Relaxed structures from a DFT study of the gas-phase oxidative addition Pt(CH3)2 + SiH2Cl2 → Pt(SiH2Cl)(CH3)2Cl

They can include metastable forms and fragments. Learned potentials proposed many of the starting structures.

A free molecule (2 C, 2 Cl, 8 H, 1 Pt and 1 Si atoms, singlet), relaxed in ωB97X-D3(BJ):
14
pbc="F F F"
Pt -0.381 -0.622 -0.816
C -1.58 0.17 0.587
H -1.038 0.669 1.401
H -2.256 0.866 0.072
H -2.147 -0.683 0.991
C 0.828 -1.29 0.695
H 0.441 -2.297 0.937
H 0.833 -0.697 1.622
H 1.87 -1.396 0.347
Cl -1.699 -0.504 -2.707
Si 0.937 1.191 -0.678
H 1.427 1.52 0.677
H 0.222 2.345 -1.265
Cl 2.544 0.727 -1.863

An intermediate (2 C, 2 Cl, 8 H, 1 Pt and 1 Si atoms, singlet), relaxed in ωB97X-D3(BJ):
14
pbc="F F F"
Pt -0.291 -0.199 0.062
C -0.91 0.363 -1.799
H -1.945 0.741 -1.737
H -0.901 -0.52 -2.458
H -0.282 1.149 -2.244
C -0.03 1.768 0.472
H 0.088 1.934 1.552
H 0.87 2.118 -0.055
H -0.896 2.342 0.108
Cl 0.907 -2.931 2.805
Si 0.989 -1.773 1.123
H 2.413 -1.655 0.779
H 0.101 -0.54 1.73
Cl -0.114 -2.797 -0.337

The reactants' complex (2 C, 2 Cl, 8 H, 1 Pt and 1 Si atoms, singlet), relaxed in ωB97X-D3(BJ):
14
pbc="F F F"
Pt 0.097 -0.822 -0.189
C -0.785 -0.54 -2.024
H -1.183 0.473 -2.186
H -1.62 -1.258 -2.127
H -0.055 -0.75 -2.827
C 1.007 0.97 -0.391
H 0.241 1.754 -0.319
H 1.762 1.09 0.397
H 1.473 0.99 -1.386
Cl 1.071 0.549 3.193
Si -0.303 -0.44 2.033
H -0.805 -1.608 2.784
H 1.004 -1.26 1.133
Cl -1.904 0.854 1.907
